Relaxed structures from a DFT study of Cu on Zn's site next to Li on Zn's site in ZnO (P63mc)

They can include metastable forms and reference structures, such as a clean host or a free molecule. Learned potentials proposed many of the starting structures, and made any amorphous part.

A periodic cell (CuLiO150Zn148, charge -1, net moment 1 μB), relaxed in DD-r2SCAN (23.1% exact exchange):
300
Lattice="16.1289 0 0 -8.0644 13.968 0 0 0 15.5288" pbc="T T T"
Zn 0.019 1.853 0.033
Zn 3.206 1.853 0.033
Zn 6.438 1.86 0.002
Zn 9.677 1.862 -0.001
Zn 12.915 1.86 0.002
Zn -1.603 4.647 0.002
Zn 4.828 4.647 0.002
Zn 8.06 4.655 0
Zn 11.293 4.655 0
Zn -3.225 7.45 0
Zn 6.449 7.45 0
Zn 9.677 7.454 0
Zn -4.842 10.257 0.003
Zn 8.067 10.257 0.003
Zn -3.228 13.047 -0.001
Zn -0.002 13.04 -0.002
Zn 3.226 13.04 -0.002
Zn 6.452 13.047 -0.001
Cu -6.452 13.075 0.054
O -6.452 13 1.909
O -0.009 1.864 1.959
O 3.233 1.864 1.959
O 6.453 1.857 1.969
O 9.677 1.86 1.97
O 12.9 1.857 1.969
O -1.609 4.658 1.969
O 1.612 4.665 1.962
O 4.833 4.658 1.969
O 8.062 4.654 1.97
O 11.291 4.654 1.97
O -3.223 7.448 1.971
O 6.448 7.448 1.971
O 9.677 7.448 1.971
O 0 7.452 1.968
O 3.224 7.452 1.968
O -4.833 10.237 1.971
O -1.61 10.242 1.968
O 1.612 10.243 1.969
O 4.834 10.242 1.968
O 8.057 10.237 1.971
O -3.214 13.033 1.967
O 0.003 13.035 1.969
O 3.221 13.035 1.969
O 6.439 13.033 1.967
Li 1.612 0.935 2.57
Zn 4.797 0.939 2.573
Zn 8.058 0.931 2.585
Zn 11.295 0.931 2.585
Zn 14.557 0.939 2.573
Zn 0.016 3.682 2.571
Zn 3.209 3.682 2.571
Zn 6.439 3.718 2.579
Zn 9.677 3.723 2.584
Zn 12.914 3.718 2.579
Zn -1.608 6.512 2.585
Zn 1.612 6.511 2.583
Zn 4.833 6.512 2.585
Zn 8.062 6.518 2.584
Zn 11.291 6.518 2.584
Zn -3.226 9.314 2.585
Zn 0 9.311 2.586
Zn 3.225 9.311 2.586
Zn 6.45 9.314 2.585
Zn 9.677 9.321 2.58
Zn -4.859 12.131 2.56
Zn -1.616 12.107 2.585
Zn 1.612 12.105 2.587
Zn 4.84 12.107 2.585
Zn 8.083 12.131 2.56
O 1.612 0.924 4.547
O -4.837 12.098 4.54
O 8.061 12.098 4.54
O 4.848 0.929 4.554
O 8.067 0.93 4.558
O 11.286 0.93 4.558
O 14.505 0.929 4.554
O -0.004 3.732 4.553
O 3.229 3.732 4.553
O 6.455 3.727 4.554
O 9.677 3.725 4.557
O 12.898 3.727 4.554
O -1.615 6.521 4.558
O 1.612 6.523 4.556
O 4.839 6.521 4.558
O 8.064 6.518 4.557
O 11.289 6.518 4.557
O -3.224 9.309 4.558
O 0 9.312 4.559
O 3.224 9.312 4.559
O 6.448 9.309 4.558
O 9.677 9.307 4.554
O -1.609 12.102 4.558
O 1.612 12.104 4.56
O 4.834 12.102 4.558
Zn 0.029 1.844 5.117
Zn 3.196 1.844 5.117
Zn -6.452 13.065 5.125
Zn 6.446 1.862 5.164
Zn 9.677 1.863 5.172
Zn 12.907 1.862 5.164
Zn 1.612 4.65 5.156
Zn -1.61 4.651 5.163
Zn 4.835 4.651 5.163
Zn 8.063 4.655 5.171
Zn 11.29 4.655 5.171
Zn -3.227 7.449 5.172
Zn -0.001 7.448 5.171
Zn 3.225 7.447 5.171
Zn 6.451 7.449 5.172
Zn 9.677 7.45 5.172
Zn -4.841 10.248 5.16
Zn -1.615 10.243 5.173
Zn 1.612 10.243 5.174
Zn 4.839 10.243 5.173
Zn 8.066 10.248 5.16
Zn -3.234 13.038 5.154
Zn -0.002 13.038 5.172
Zn 3.227 13.038 5.172
Zn 6.458 13.038 5.154
O -0.006 1.865 7.12
O 3.231 1.865 7.12
O 6.456 1.864 7.14
O 9.677 1.863 7.146
O 12.897 1.864 7.14
O -1.618 4.66 7.139
O 1.612 4.661 7.134
O 4.843 4.66 7.139
O 8.066 4.657 7.144
O 11.288 4.657 7.144
O -3.227 7.45 7.146
O 6.452 7.45 7.146
O 9.677 7.449 7.145
O -0.001 7.452 7.145
O 3.226 7.452 7.145
O -4.838 10.239 7.137
O -1.613 10.242 7.146
O 1.612 10.243 7.147
O 4.837 10.242 7.146
O 8.063 10.239 7.137
O -6.452 13.027 7.122
O -3.224 13.033 7.132
O 0.001 13.036 7.146
O 3.224 13.036 7.146
O 6.449 13.033 7.132
Zn 1.612 0.93 7.711
Zn 4.833 0.932 7.734
Zn 14.52 0.932 7.734
Zn 0 3.719 7.734
Zn 3.225 3.719 7.734
Zn -4.844 12.108 7.741
Zn 8.068 12.108 7.741
Zn 8.063 0.932 7.759
Zn 11.291 0.932 7.759
Zn 6.45 3.724 7.755
Zn 9.677 3.725 7.761
Zn 12.904 3.724 7.755
Zn -1.613 6.517 7.758
Zn 1.612 6.516 7.756
Zn 4.838 6.517 7.758
Zn 8.064 6.519 7.761
Zn 11.289 6.519 7.761
Zn -3.229 9.313 7.759
Zn -0.001 9.312 7.762
Zn 3.226 9.312 7.762
Zn 6.453 9.313 7.759
Zn 9.677 9.315 7.755
Zn -1.617 12.107 7.756
Zn 1.612 12.106 7.762
Zn 4.841 12.107 7.756
O 1.612 0.929 9.696
O 4.841 0.929 9.712
O 8.065 0.932 9.731
O 11.288 0.932 9.731
O 14.512 0.929 9.711
O -0.002 3.728 9.711
O 3.226 3.728 9.711
O 6.452 3.726 9.728
O 9.677 3.726 9.734
O 12.901 3.726 9.728
O -1.614 6.52 9.731
O 1.612 6.521 9.729
O 4.839 6.52 9.731
O 8.064 6.519 9.734
O 11.289 6.519 9.734
O -3.228 9.313 9.732
O -0.001 9.313 9.735
O 3.225 9.313 9.735
O 6.452 9.313 9.732
O 9.677 9.313 9.729
O -4.839 12.105 9.717
O -1.613 12.106 9.729
O 1.612 12.106 9.734
O 4.838 12.106 9.729
O 8.063 12.105 9.717
Zn 0.002 1.861 10.317
Zn 3.222 1.861 10.317
Zn 6.446 1.861 10.342
Zn 12.907 1.861 10.342
Zn -1.61 4.653 10.342
Zn 1.612 4.651 10.335
Zn 4.834 4.653 10.342
Zn 0 7.448 10.349
Zn 3.225 7.448 10.349
Zn -4.841 10.25 10.348
Zn -1.616 10.245 10.349
Zn 4.84 10.245 10.349
Zn 8.065 10.25 10.348
Zn -6.452 13.041 10.33
Zn -3.231 13.039 10.34
Zn -0.003 13.038 10.349
Zn 3.227 13.038 10.349
Zn 6.455 13.039 10.34
Zn 9.677 1.862 10.35
Zn 8.062 4.656 10.35
Zn 11.291 4.656 10.35
Zn -3.226 7.451 10.35
Zn 6.451 7.451 10.35
Zn 9.677 7.453 10.35
Zn 1.612 10.243 10.352
O -0.003 1.865 12.284
O 3.228 1.865 12.284
O 6.45 1.863 12.312
O 9.677 1.863 12.321
O 12.903 1.863 12.312
O -1.613 4.656 12.312
O 1.612 4.655 12.305
O 4.837 4.656 12.312
O 8.063 4.657 12.322
O 11.29 4.657 12.322
O -0.001 7.45 12.32
O 3.225 7.45 12.32
O -3.226 7.451 12.321
O 6.451 7.451 12.321
O 9.677 7.453 12.322
O -4.84 10.248 12.318
O -1.614 10.245 12.32
O 1.612 10.244 12.322
O 4.839 10.244 12.32
O 8.064 10.248 12.318
O -6.452 13.037 12.3
O -3.229 13.038 12.309
O -0.001 13.038 12.319
O 3.226 13.038 12.319
O 6.453 13.038 12.309
Zn 1.612 0.939 12.914
Zn 4.828 0.935 12.933
Zn 8.059 0.933 12.939
Zn 11.294 0.933 12.939
Zn 14.525 0.935 12.933
Zn 0.002 3.716 12.932
Zn 3.222 3.716 12.932
Zn 6.446 3.723 12.938
Zn 9.677 3.725 12.94
Zn 12.907 3.723 12.938
Zn -1.613 6.515 12.939
Zn 1.612 6.511 12.936
Zn 4.838 6.515 12.939
Zn 8.064 6.52 12.94
Zn 11.29 6.52 12.94
Zn -3.23 9.316 12.941
Zn -0.002 9.312 12.939
Zn 3.227 9.312 12.939
Zn 6.455 9.316 12.941
Zn 9.677 9.319 12.941
Zn -4.844 12.115 12.949
Zn -1.62 12.11 12.938
Zn 1.612 12.108 12.939
Zn 4.844 12.11 12.938
Zn 8.069 12.115 12.949
O 4.836 0.935 14.894
O 8.062 0.934 14.908
O 11.291 0.934 14.908
O 14.517 0.935 14.894
O 1.612 0.96 14.859
O -0.001 3.725 14.894
O 3.225 3.725 14.894
O 6.45 3.725 14.907
O 9.677 3.726 14.91
O 12.903 3.725 14.907
O -1.614 6.516 14.908
O 1.612 6.517 14.905
O 4.839 6.516 14.908
O 8.064 6.518 14.91
O 11.289 6.518 14.91
O -3.227 9.31 14.91
O -0.001 9.312 14.91
O 3.226 9.312 14.91
O 6.452 9.31 14.91
O 9.677 9.313 14.91
O -4.823 12.106 14.911
O -1.609 12.107 14.906
O 1.612 12.107 14.909
O 4.833 12.107 14.906
O 8.047 12.106 14.911
Zn 1.612 4.644 15.524
Zn 0 7.446 15.526
Zn 3.224 7.446 15.526
Zn -1.617 10.247 15.526
Zn 1.612 10.244 15.526
Zn 4.841 10.247 15.526

A periodic cell (CuLiO150Zn148, net moment 2 μB), relaxed in r2SCAN:
300
Lattice="16.1778 0 0 -8.0889 14.0103 0 0 0 15.6339" pbc="T T T"
Zn 0.013 1.867 0.026
Zn 3.221 1.867 0.026
Zn 6.459 1.869 0.002
Zn 9.706 1.866 -0.001
Zn 12.953 1.869 0.002
Zn -1.607 4.666 -0.001
Zn 4.841 4.666 -0.001
Zn 8.084 4.67 -0.001
Zn 11.328 4.67 -0.001
Zn -3.236 7.48 0
Zn 0.001 7.472 0
Zn 3.234 7.472 0
Zn 6.471 7.48 0
Zn 9.706 7.474 0.003
Zn -4.866 10.29 0.016
Zn -1.619 10.276 0.006
Zn 1.617 10.274 0.002
Zn 4.853 10.276 0.006
Zn 8.1 10.29 0.016
Zn -3.242 13.098 0.013
Zn 6.476 13.098 0.013
Cu -6.472 13.162 0.071
O -6.472 12.963 1.92
O 0.01 1.851 1.955
O 3.224 1.851 1.955
O 6.464 1.855 1.975
O 9.706 1.861 1.976
O 12.948 1.855 1.975
O -1.608 4.664 1.972
O 1.617 4.672 1.968
O 4.842 4.664 1.972
O 8.084 4.664 1.976
O 11.328 4.664 1.976
O -3.232 7.467 1.976
O 0 7.474 1.975
O 3.234 7.474 1.975
O 6.466 7.467 1.976
O 9.706 7.467 1.979
O -4.848 10.26 1.983
O -1.618 10.274 1.98
O 1.617 10.275 1.978
O 4.852 10.274 1.98
O 8.082 10.26 1.983
O -3.242 13.066 1.978
O -0.003 13.072 1.973
O 3.237 13.072 1.973
O 6.477 13.066 1.978
Zn 4.806 0.945 2.598
Zn 8.081 0.933 2.604
Zn 11.331 0.933 2.604
Zn 14.606 0.945 2.598
Li 1.617 0.959 2.611
Zn 0.017 3.684 2.587
Zn 3.217 3.684 2.587
Zn 6.458 3.727 2.597
Zn 9.706 3.731 2.601
Zn 12.954 3.727 2.597
Zn -1.611 6.525 2.602
Zn 1.617 6.528 2.602
Zn 4.845 6.525 2.602
Zn 8.085 6.531 2.605
Zn 11.327 6.531 2.605
Zn -3.229 9.33 2.613
Zn 0.001 9.338 2.609
Zn 3.233 9.338 2.609
Zn 6.463 9.33 2.613
Zn 9.706 9.334 2.612
Zn -4.853 12.131 2.622
Zn -1.621 12.143 2.611
Zn 1.617 12.143 2.606
Zn 4.855 12.143 2.611
Zn 8.087 12.131 2.622
O 1.617 0.913 4.563
O 4.857 0.928 4.579
O 8.089 0.931 4.582
O 11.323 0.931 4.582
O 14.555 0.928 4.579
O -0.002 3.732 4.573
O 3.236 3.732 4.573
O 6.472 3.734 4.576
O 9.706 3.734 4.58
O 12.94 3.734 4.576
O -1.619 6.536 4.581
O 1.617 6.539 4.58
O 4.853 6.536 4.581
O 8.088 6.536 4.583
O 11.324 6.536 4.583
O -3.235 9.336 4.589
O -0.001 9.34 4.587
O 3.235 9.34 4.587
O 6.469 9.336 4.589
O 9.706 9.334 4.588
O -4.853 12.129 4.587
O -1.618 12.138 4.586
O 1.617 12.142 4.584
O 4.852 12.138 4.586
O 8.087 12.129 4.587
Zn 0.033 1.844 5.165
Zn 3.201 1.844 5.164
Zn 6.465 1.865 5.202
Zn 9.706 1.866 5.207
Zn 12.947 1.865 5.202
Zn -1.612 4.661 5.197
Zn 1.617 4.661 5.19
Zn 4.847 4.661 5.197
Zn 8.086 4.666 5.206
Zn 11.325 4.666 5.206
Zn -3.234 7.466 5.213
Zn -0.001 7.468 5.208
Zn 3.235 7.468 5.208
Zn 6.469 7.466 5.213
Zn 9.706 7.466 5.215
Zn -4.855 10.266 5.219
Zn -1.619 10.272 5.217
Zn 1.617 10.274 5.213
Zn 4.853 10.272 5.217
Zn 8.089 10.266 5.219
Zn -6.472 13.102 5.191
Zn -3.239 13.078 5.207
Zn -0.002 13.076 5.213
Zn 3.236 13.076 5.213
Zn 6.473 13.078 5.207
O -0.005 1.868 7.168
O 3.239 1.868 7.168
O 6.474 1.868 7.184
O 9.706 1.868 7.187
O 12.938 1.868 7.184
O -1.622 4.673 7.18
O 1.617 4.674 7.174
O 4.856 4.673 7.18
O 8.089 4.671 7.187
O 11.322 4.671 7.187
O -3.237 7.473 7.193
O -0.002 7.474 7.188
O 3.236 7.474 7.188
O 6.471 7.473 7.193
O 9.706 7.473 7.195
O -4.854 10.268 7.197
O -1.62 10.274 7.196
O 1.617 10.275 7.192
O 4.854 10.274 7.196
O 8.089 10.268 7.197
O -6.472 13.066 7.186
O -3.235 13.072 7.187
O -0.001 13.074 7.192
O 3.235 13.074 7.192
O 6.469 13.072 7.187
Zn 1.617 0.936 7.778
Zn 4.849 0.936 7.797
Zn 8.088 0.935 7.813
Zn 11.324 0.935 7.813
Zn 14.563 0.936 7.797
Zn 0 3.732 7.788
Zn 3.235 3.732 7.788
Zn 6.469 3.736 7.807
Zn 9.706 3.736 7.813
Zn 12.943 3.736 7.807
Zn -1.618 6.536 7.812
Zn 1.617 6.536 7.807
Zn 4.852 6.536 7.812
Zn 8.088 6.536 7.817
Zn 11.324 6.536 7.817
Zn -3.236 9.339 7.824
Zn 0 9.339 7.817
Zn 3.235 9.339 7.817
Zn 6.47 9.339 7.824
Zn 9.706 9.339 7.828
Zn -4.854 12.141 7.809
Zn -1.62 12.143 7.82
Zn 1.617 12.143 7.819
Zn 4.854 12.143 7.82
Zn 8.088 12.141 7.809
O 1.617 0.939 9.769
O 4.857 0.932 9.783
O 8.09 0.935 9.794
O 11.322 0.935 9.794
O 14.555 0.932 9.783
O -0.002 3.745 9.773
O 3.237 3.745 9.773
O 6.471 3.739 9.789
O 9.706 3.738 9.793
O 12.941 3.739 9.789
O -1.62 6.543 9.793
O 1.617 6.544 9.788
O 4.855 6.543 9.793
O 8.089 6.541 9.798
O 11.323 6.541 9.798
O -3.24 9.344 9.806
O -0.002 9.344 9.798
O 3.236 9.344 9.798
O 6.474 9.345 9.806
O 9.706 9.346 9.811
O -4.851 12.142 9.793
O -1.62 12.145 9.802
O 1.617 12.145 9.8
O 4.854 12.145 9.802
O 8.085 12.142 9.793
Zn -0.003 1.875 10.385
Zn 3.238 1.875 10.385
Zn 6.47 1.871 10.412
Zn 9.706 1.87 10.42
Zn 12.942 1.871 10.412
Zn -1.617 4.672 10.411
Zn 1.617 4.672 10.402
Zn 4.851 4.672 10.411
Zn 8.088 4.67 10.419
Zn 11.324 4.67 10.419
Zn -3.236 7.473 10.424
Zn 0 7.473 10.418
Zn 3.235 7.473 10.418
Zn 6.471 7.473 10.424
Zn 9.706 7.473 10.424
Zn -4.854 10.282 10.434
Zn -1.618 10.276 10.424
Zn 1.617 10.275 10.423
Zn 4.852 10.276 10.424
Zn 8.088 10.282 10.434
Zn -6.472 13.084 10.389
Zn -3.239 13.081 10.422
Zn -0.001 13.08 10.423
Zn 3.235 13.08 10.423
Zn 6.473 13.081 10.422
O -0.008 1.879 12.366
O 3.242 1.879 12.366
O 6.471 1.871 12.393
O 9.706 1.87 12.4
O 12.941 1.871 12.393
O -1.62 4.676 12.391
O 1.617 4.674 12.383
O 4.854 4.676 12.391
O 8.089 4.673 12.4
O 11.323 4.673 12.4
O -3.239 7.482 12.405
O -0.002 7.476 12.398
O 3.236 7.476 12.398
O 6.473 7.482 12.405
O 9.706 7.481 12.406
O -4.857 10.298 12.422
O -1.62 10.279 12.406
O 1.617 10.278 12.403
O 4.855 10.279 12.406
O 8.091 10.298 12.422
O -6.472 13.088 12.373
O -3.249 13.078 12.41
O -0.004 13.078 12.405
O 3.238 13.078 12.405
O 6.484 13.078 12.41
Zn 4.849 0.947 13.017
Zn 8.086 0.94 13.027
Zn 11.326 0.94 13.027
Zn 14.563 0.947 13.017
Zn 1.617 0.958 12.961
Zn 0 3.741 13.013
Zn 3.234 3.741 13.013
Zn 6.468 3.739 13.024
Zn 9.706 3.738 13.028
Zn 12.943 3.739 13.024
Zn -1.619 6.54 13.025
Zn 1.617 6.538 13.021
Zn 4.853 6.54 13.025
Zn 8.088 6.539 13.029
Zn 11.324 6.539 13.029
Zn -3.239 9.347 13.03
Zn -0.001 9.342 13.026
Zn 3.235 9.342 13.026
Zn 6.473 9.347 13.03
Zn 9.706 9.344 13.033
Zn -1.624 12.148 13.026
Zn 1.617 12.146 13.027
Zn 4.858 12.148 13.026
Zn -4.874 12.167 13.034
Zn 8.108 12.168 13.034
O 1.617 0.913 14.929
O 4.84 0.936 14.991
O 8.082 0.934 15.005
O 11.33 0.934 15.005
O 14.572 0.936 14.991
O 0.006 3.727 14.987
O 3.228 3.727 14.987
O 6.465 3.736 15.002
O 9.706 3.736 15.006
O 12.947 3.736 15.002
O -1.621 6.542 15.004
O 1.617 6.54 14.999
O 4.855 6.542 15.004
O 8.088 6.543 15.007
O 11.324 6.543 15.007
O -0.005 9.346 15.006
O 3.239 9.346 15.006
O -3.253 9.363 15.012
O 6.487 9.363 15.012
O 9.706 9.352 15.014
O -1.645 12.149 15.009
O 1.617 12.146 15.007
O 4.879 12.149 15.009
O -4.922 12.193 15.039
O 8.156 12.193 15.039
Zn 1.617 4.668 15.631
Zn -0.007 13.077 15.632
Zn 3.241 13.077 15.632

A periodic cell (CuLiO150Zn148, charge -1, net moment 1 μB), relaxed in r2SCAN:
300
Lattice="16.1778 0 0 -8.0889 14.0103 0 0 0 15.6339" pbc="T T T"
Zn 0.019 1.852 0.013
Zn 3.215 1.852 0.013
Zn 6.461 1.871 0.003
Zn 9.706 1.872 0.003
Zn 12.951 1.871 0.003
Zn -1.607 4.663 0
Zn 4.841 4.663 0
Zn 8.086 4.677 0.001
Zn 11.326 4.677 0.001
Zn -3.238 7.485 0.001
Zn 0 7.469 0
Zn 3.235 7.469 0
Zn 6.472 7.485 0.001
Zn 9.706 7.493 0.003
Zn -4.866 10.328 0.009
Zn -1.624 10.281 0.002
Zn 1.617 10.275 0.001
Zn 4.858 10.281 0.002
Zn 8.1 10.328 0.008
Zn -3.239 13.093 0.008
Zn -0.002 13.081 0.001
Zn 3.236 13.081 0.001
Zn 6.473 13.093 0.008
Cu -6.471 13.244 0.133
O 0.009 1.845 1.95
O 3.225 1.845 1.95
O 6.468 1.859 1.978
O 9.706 1.865 1.98
O 12.943 1.859 1.978
O -1.607 4.66 1.975
O 1.617 4.667 1.968
O 4.841 4.66 1.975
O 8.085 4.666 1.979
O 11.327 4.666 1.979
O -3.228 7.46 1.979
O 0.003 7.468 1.977
O 3.232 7.468 1.977
O 6.462 7.46 1.979
O 9.706 7.467 1.981
O -4.84 10.25 1.984
O -1.611 10.268 1.98
O 1.617 10.271 1.979
O 4.845 10.268 1.98
O 8.074 10.25 1.984
O -6.472 12.963 1.978
O -3.221 13.066 1.984
O 0.005 13.074 1.978
O 3.229 13.074 1.978
O 6.456 13.066 1.984
Li 1.617 0.916 2.604
Zn 4.806 0.939 2.588
Zn 8.082 0.933 2.604
Zn 11.33 0.933 2.604
Zn 14.606 0.939 2.588
Zn 0.018 3.671 2.58
Zn 3.216 3.671 2.58
Zn 6.458 3.727 2.596
Zn 9.706 3.734 2.603
Zn 12.954 3.727 2.596
Zn -1.61 6.52 2.602
Zn 1.617 6.52 2.601
Zn 4.844 6.52 2.602
Zn 8.086 6.536 2.604
Zn 11.326 6.536 2.604
Zn -3.228 9.329 2.606
Zn 0.002 9.333 2.607
Zn 3.232 9.333 2.607
Zn 6.462 9.329 2.606
Zn 9.706 9.345 2.6
Zn -4.85 12.136 2.604
Zn -1.614 12.139 2.607
Zn 1.617 12.139 2.608
Zn 4.848 12.139 2.607
Zn 8.084 12.136 2.604
O 1.617 0.915 4.568
O 4.861 0.929 4.576
O 8.092 0.931 4.584
O 11.32 0.931 4.584
O 14.551 0.929 4.576
O -0.003 3.731 4.569
O 3.237 3.731 4.569
O 6.474 3.735 4.578
O 9.706 3.735 4.584
O 12.938 3.735 4.578
O -1.617 6.533 4.583
O 1.617 6.535 4.581
O 4.851 6.533 4.583
O 8.088 6.535 4.585
O 11.324 6.535 4.585
O -3.23 9.33 4.587
O 0.001 9.335 4.587
O 3.233 9.335 4.587
O 6.464 9.33 4.587
O 9.706 9.331 4.583
O -4.843 12.124 4.588
O -1.61 12.134 4.587
O 1.617 12.138 4.588
O 4.844 12.134 4.587
O 8.077 12.124 4.588
Zn 0.031 1.84 5.157
Zn 3.203 1.84 5.157
Zn 6.465 1.865 5.199
Zn 9.706 1.867 5.209
Zn 12.947 1.865 5.198
Zn -1.611 4.658 5.195
Zn 1.617 4.655 5.185
Zn 4.845 4.658 5.195
Zn 8.086 4.667 5.208
Zn 11.326 4.667 5.208
Zn -3.233 7.464 5.212
Zn 0 7.465 5.208
Zn 3.234 7.465 5.208
Zn 6.467 7.464 5.212
Zn 9.706 7.469 5.212
Zn -4.853 10.265 5.206
Zn -1.618 10.269 5.213
Zn 1.617 10.27 5.213
Zn 4.852 10.269 5.213
Zn 8.088 10.265 5.206
Zn -6.472 13.092 5.161
Zn -3.236 13.076 5.195
Zn 0 13.075 5.212
Zn 3.235 13.075 5.212
Zn 6.471 13.076 5.195
O -0.007 1.868 7.164
O 3.241 1.868 7.164
O 6.476 1.869 7.182
O 9.706 1.869 7.189
O 12.936 1.869 7.182
O -1.622 4.672 7.179
O 1.617 4.673 7.171
O 4.857 4.672 7.179
O 8.09 4.671 7.189
O 11.322 4.671 7.189
O -3.236 7.47 7.192
O -0.001 7.472 7.189
O 3.235 7.472 7.189
O 6.47 7.47 7.192
O 9.706 7.471 7.193
O -4.853 10.263 7.188
O -1.618 10.271 7.194
O 1.617 10.273 7.194
O 4.852 10.271 7.194
O 8.087 10.263 7.188
O -6.472 13.063 7.166
O -3.23 13.072 7.179
O 0.001 13.075 7.192
O 3.233 13.075 7.192
O 6.464 13.072 7.178
Zn 1.617 0.928 7.764
Zn 4.85 0.933 7.79
Zn 8.088 0.934 7.814
Zn 11.324 0.934 7.814
Zn 14.562 0.933 7.79
Zn 0 3.729 7.785
Zn 3.234 3.729 7.785
Zn 6.469 3.735 7.808
Zn 9.706 3.736 7.816
Zn 12.943 3.735 7.808
Zn -1.618 6.534 7.813
Zn 1.617 6.532 7.809
Zn 4.852 6.534 7.813
Zn 8.088 6.538 7.819
Zn 11.324 6.538 7.819
Zn -3.237 9.339 7.821
Zn -0.001 9.338 7.819
Zn 3.235 9.338 7.819
Zn 6.471 9.339 7.821
Zn 9.706 9.341 7.822
Zn -4.855 12.141 7.791
Zn -1.62 12.142 7.816
Zn 1.617 12.141 7.82
Zn 4.854 12.142 7.816
Zn 8.09 12.141 7.791
O 1.617 0.935 9.755
O 4.86 0.931 9.772
O 8.09 0.935 9.793
O 11.322 0.935 9.793
O 14.552 0.931 9.772
O -0.003 3.745 9.768
O 3.237 3.745 9.768
O 6.472 3.739 9.789
O 9.706 3.739 9.796
O 12.94 3.739 9.789
O -1.621 6.542 9.793
O 1.617 6.542 9.789
O 4.855 6.542 9.793
O 8.09 6.542 9.799
O 11.322 6.542 9.799
O -3.239 9.344 9.801
O -0.001 9.342 9.798
O 3.236 9.342 9.798
O 6.474 9.344 9.801
O 9.706 9.348 9.802
O -4.849 12.142 9.772
O -1.618 12.143 9.795
O 1.617 12.143 9.799
O 4.852 12.143 9.795
O 8.083 12.142 9.772
Zn -0.003 1.87 10.376
Zn 3.237 1.87 10.376
Zn 6.468 1.868 10.414
Zn 9.706 1.87 10.423
Zn 12.944 1.868 10.414
Zn -1.616 4.67 10.414
Zn 1.617 4.667 10.405
Zn 4.85 4.67 10.414
Zn 8.087 4.673 10.423
Zn 11.325 4.673 10.423
Zn -3.237 7.477 10.427
Zn -0.001 7.472 10.422
Zn 3.235 7.472 10.422
Zn 6.471 7.477 10.427
Zn 9.706 7.481 10.428
Zn -4.855 10.288 10.432
Zn -1.62 10.277 10.426
Zn 1.617 10.275 10.426
Zn 4.855 10.277 10.426
Zn 8.089 10.288 10.432
Zn -6.472 13.075 10.385
Zn -3.243 13.078 10.417
Zn -0.003 13.079 10.424
Zn 3.237 13.079 10.424
Zn 6.477 13.078 10.417
O -0.013 1.879 12.35
O 3.247 1.879 12.35
O 6.472 1.873 12.391
O 9.706 1.873 12.402
O 12.939 1.873 12.391
O -1.62 4.676 12.392
O 1.617 4.672 12.382
O 4.854 4.676 12.391
O 8.089 4.678 12.402
O 11.323 4.678 12.402
O -3.238 7.483 12.405
O -0.001 7.475 12.4
O 3.235 7.475 12.4
O 6.472 7.483 12.405
O 9.706 7.487 12.406
O -4.856 10.299 12.41
O -1.62 10.279 12.404
O 1.617 10.276 12.404
O 4.854 10.279 12.404
O 8.09 10.299 12.41
O -6.472 13.078 12.355
O -3.244 13.079 12.394
O -0.003 13.079 12.402
O 3.237 13.079 12.402
O 6.479 13.079 12.393
Zn 1.617 0.943 12.944
Zn 4.846 0.94 13.018
Zn 8.085 0.939 13.03
Zn 11.327 0.939 13.03
Zn 14.566 0.94 13.018
Zn 0 3.731 13.016
Zn 3.234 3.731 13.016
Zn 6.468 3.739 13.027
Zn 9.706 3.741 13.031
Zn 12.944 3.739 13.027
Zn -1.621 6.541 13.03
Zn 1.617 6.534 13.025
Zn 4.855 6.541 13.03
Zn 8.09 6.547 13.032
Zn 11.322 6.547 13.033
Zn -0.003 9.343 13.031
Zn 3.238 9.343 13.031
Zn -3.245 9.355 13.037
Zn 6.479 9.355 13.037
Zn 9.706 9.36 13.038
Zn 1.617 12.147 13.03
Zn -1.629 12.151 13.03
Zn 4.863 12.151 13.03
Zn -4.875 12.173 13.068
Zn 8.109 12.173 13.068
O 1.617 0.953 14.89
O 4.856 0.943 14.987
O 8.088 0.94 15.006
O 11.324 0.94 15.006
O 14.556 0.943 14.987
O 0.001 3.731 14.986
O 3.233 3.731 14.986
O 6.471 3.741 15.003
O 9.706 3.742 15.008
O 12.941 3.741 15.003
O -1.622 6.539 15.007
O 1.617 6.536 15.001
O 4.856 6.539 15.007
O 8.091 6.546 15.009
O 11.321 6.546 15.009
O -0.003 9.341 15.009
O 3.237 9.341 15.009
O -3.249 9.355 15.013
O 6.483 9.355 15.013
O 9.706 9.36 15.014
O -1.616 12.148 15.006
O 1.617 12.144 15.007
O 4.85 12.148 15.006
O -4.861 12.19 15.031
O 8.096 12.19 15.031
Zn 1.617 4.658 15.628
